Relaxed point defects in SrCa3Se4 (P63mc)

Each is one defect in a periodic cell, named by the atoms that it adds and removes. Nearby atoms may have rearranged, and its site needn't be the most stable one. Unless it was free, the lattice is the bulk crystal's, which may come from another functional.

One Sr vacancy (Ca96Se128Sr31, charge -2), relaxed in r2SCAN+rVV10:
255
Lattice="16.8587 0 0 8.4294 14.6001 0 0 0 28.0904" pbc="T T T"
Se 6.321 3.643 0.005
Se 10.537 3.643 0.005
Se 8.429 7.301 0.003
Se 12.651 7.304 0.004
Se 21.066 7.304 0.004
Se 10.542 10.956 0.004
Se 23.174 10.956 0.004
Sr 4.095 2.435 1.867
Sr 8.429 2.435 1.869
Sr 12.764 2.435 1.867
Sr 14.81 5.98 1.867
Sr 18.907 5.98 1.867
Sr 6.307 6.076 1.868
Sr 10.552 6.076 1.868
Sr 12.644 9.734 1.869
Sr 16.858 9.718 1.87
Sr 21.073 9.734 1.869
Sr 8.429 9.752 1.868
Sr 14.737 13.392 1.869
Sr 18.98 13.392 1.869
Sr 10.476 13.488 1.867
Sr 23.241 13.488 1.867
Se 6.32 1.225 3.733
Se 10.538 1.225 3.733
Se 8.429 4.871 3.747
Se 6.325 8.516 3.747
Se 10.533 8.516 3.747
Se 14.746 8.512 3.733
Se 18.972 8.512 3.733
Se 12.637 12.166 3.733
Se 16.858 12.168 3.736
Se 21.08 12.165 3.733
Se 2.146 1.196 3.812
Se 14.712 1.195 3.812
Se 4.22 4.871 3.752
Se 12.638 4.871 3.752
Se 16.859 4.912 3.812
Se 8.429 12.161 3.752
Ca 4.202 0.008 5.411
Ca 8.429 0.008 5.403
Ca 12.656 0.008 5.411
Ca 16.859 0.054 5.37
Ca 6.311 3.644 5.412
Ca 10.548 3.643 5.412
Ca 14.797 3.625 5.37
Ca 18.921 3.625 5.37
Ca 8.429 7.301 5.417
Ca 12.656 7.295 5.412
Ca 16.859 7.286 5.411
Ca 21.061 7.295 5.412
Ca 14.745 10.947 5.403
Ca 18.972 10.947 5.403
Ca 10.537 10.965 5.412
Ca 23.18 10.965 5.412
Se 4.225 2.441 7.218
Se 8.429 2.435 7.2
Se 12.634 2.441 7.218
Se 16.859 2.435 7.231
Se 6.324 6.086 7.201
Se 10.535 6.085 7.201
Se 14.741 6.089 7.218
Se 18.977 6.09 7.218
Se 8.429 9.732 7.201
Se 12.644 9.734 7.2
Se 16.859 9.742 7.199
Se 21.074 9.734 7.2
Se 10.536 13.373 7.218
Se 14.758 13.381 7.199
Se 18.959 13.38 7.199
Se 23.182 13.373 7.218
Ca 4.213 0.001 8.949
Ca 12.645 0.001 8.949
Ca 2.111 3.653 8.945
Ca 14.747 3.653 8.945
Ca 16.858 7.299 8.949
Ca 8.429 14.596 8.945
Ca 6.32 3.649 8.956
Ca 10.538 3.649 8.956
Ca 8.429 7.301 8.956
Ca 12.646 7.3 8.956
Ca 21.071 7.3 8.956
Ca 10.537 10.953 8.956
Ca 14.753 10.952 8.951
Ca 18.964 10.952 8.951
Ca 23.18 10.953 8.956
Ca 16.858 14.599 8.951
Se 2.109 1.216 10.663
Se 6.324 1.215 10.663
Se 10.534 1.215 10.663
Se 14.75 1.217 10.663
Se 4.217 4.869 10.666
Se 8.429 4.868 10.663
Se 12.641 4.869 10.666
Se 16.859 4.87 10.663
Se 6.322 8.517 10.663
Se 10.536 8.517 10.663
Se 14.752 8.521 10.663
Se 18.965 8.521 10.663
Se 8.429 12.165 10.666
Se 12.647 12.167 10.663
Se 16.859 12.168 10.662
Se 21.07 12.167 10.663
Ca 4.213 2.434 12.345
Ca 8.429 2.433 12.347
Ca 12.645 2.434 12.345
Ca 16.859 2.434 12.341
Ca 6.321 6.084 12.348
Ca 10.537 6.084 12.348
Ca 14.752 6.083 12.345
Ca 18.965 6.083 12.345
Ca 8.429 9.735 12.348
Ca 12.645 9.735 12.347
Ca 16.858 9.735 12.347
Ca 21.072 9.735 12.346
Ca 10.536 13.386 12.345
Ca 14.752 13.384 12.347
Ca 18.965 13.384 12.347
Ca 23.181 13.385 12.345
Se 0 0.002 14.043
Se 4.215 0.001 14.043
Se 8.429 0.001 14.044
Se 12.644 0.001 14.043
Se 2.107 3.651 14.043
Se 6.322 3.65 14.043
Se 10.536 3.65 14.043
Se 14.752 3.651 14.043
Se 4.214 7.301 14.043
Se 8.429 7.301 14.043
Se 12.644 7.301 14.043
Se 16.859 7.301 14.043
Se 6.321 10.951 14.043
Se 10.537 10.951 14.043
Se 14.752 10.951 14.044
Se 18.966 10.951 14.044
Sr 2.106 1.218 15.915
Sr 6.322 1.218 15.915
Sr 10.536 1.218 15.915
Sr 14.752 1.218 15.915
Sr 4.214 4.867 15.915
Sr 8.429 4.867 15.915
Sr 12.644 4.867 15.915
Sr 16.858 4.866 15.915
Sr 6.321 8.518 15.915
Sr 10.537 8.518 15.915
Sr 14.75 8.517 15.915
Sr 18.967 8.517 15.915
Sr 8.429 12.168 15.915
Sr 12.643 12.167 15.915
Sr 16.858 12.168 15.916
Sr 21.074 12.167 15.915
Se 4.214 2.434 17.787
Se 8.429 2.435 17.788
Se 12.644 2.434 17.787
Se 16.858 2.434 17.787
Se 6.322 6.085 17.788
Se 10.536 6.084 17.788
Se 14.751 6.084 17.787
Se 18.966 6.084 17.787
Se 8.429 9.733 17.788
Se 12.643 9.734 17.788
Se 16.858 9.734 17.787
Se 21.074 9.734 17.788
Se 10.537 13.384 17.787
Se 14.751 13.384 17.787
Se 18.966 13.384 17.787
Se 23.18 13.384 17.787
Ca 0 0.001 19.481
Ca 4.215 0.001 19.481
Ca 8.429 0.001 19.479
Ca 12.644 0.001 19.481
Ca 2.107 3.651 19.481
Ca 6.322 3.651 19.48
Ca 10.537 3.651 19.48
Ca 14.751 3.651 19.481
Ca 4.214 7.301 19.48
Ca 8.429 7.301 19.482
Ca 12.644 7.3 19.48
Ca 16.858 7.301 19.481
Ca 6.322 10.951 19.48
Ca 10.536 10.951 19.48
Ca 14.751 10.951 19.479
Ca 18.966 10.951 19.479
Se 2.108 1.217 21.23
Se 6.325 1.217 21.233
Se 10.532 1.217 21.233
Se 14.75 1.217 21.23
Se 4.217 4.869 21.233
Se 8.429 4.866 21.236
Se 12.641 4.869 21.233
Se 16.858 4.868 21.23
Se 6.32 8.518 21.236
Se 10.537 8.518 21.236
Se 14.749 8.521 21.233
Se 18.967 8.521 21.233
Se 8.429 12.165 21.233
Se 12.646 12.164 21.233
Se 16.858 12.167 21.236
Se 21.071 12.164 21.233
Ca 4.212 0.002 23.024
Ca 8.429 0.002 23.023
Ca 12.646 0.002 23.024
Ca 2.109 3.652 23.028
Ca 6.319 3.651 23.026
Ca 10.539 3.651 23.026
Ca 14.749 3.652 23.028
Ca 4.214 7.298 23.026
Ca 8.429 7.301 23.026
Ca 12.644 7.298 23.026
Ca 16.858 7.297 23.024
Ca 6.324 10.953 23.026
Ca 10.535 10.953 23.026
Ca 14.75 10.95 23.023
Ca 18.967 10.95 23.023
Ca 8.429 14.598 23.028
Se 4.223 2.426 24.681
Se 8.429 2.434 24.7
Se 12.635 2.426 24.682
Se 16.858 2.434 24.664
Se 6.327 6.087 24.7
Se 10.531 6.088 24.701
Se 14.753 6.096 24.682
Se 18.963 6.095 24.681
Se 8.429 9.727 24.701
Se 12.644 9.734 24.7
Se 16.858 9.736 24.698
Se 21.073 9.734 24.7
Se 10.548 13.38 24.682
Se 14.753 13.383 24.698
Se 18.964 13.383 24.698
Se 23.169 13.38 24.682
Ca 6.312 1.224 26.412
Ca 10.546 1.224 26.413
Ca 14.792 1.241 26.45
Ca 4.202 4.86 26.412
Ca 8.429 4.861 26.421
Ca 12.656 4.86 26.412
Ca 6.316 8.521 26.421
Ca 10.542 8.521 26.421
Ca 14.75 8.506 26.413
Ca 18.967 8.505 26.413
Ca 8.429 12.182 26.412
Ca 12.633 12.173 26.413
Ca 16.858 12.167 26.408
Ca 21.083 12.172 26.413
Ca 2.066 1.241 26.45
Ca 16.858 4.819 26.45
Se 2.145 3.673 28.012
Se 14.713 3.673 28.012
Se 8.429 14.558 28.012
Se 16.859 7.308 28.076
Se 14.754 10.953 28.082
Se 18.962 10.953 28.082
Se 12.65 14.597 28.076
Se 16.858 14.597 28.082
Se 21.066 14.597 28.076
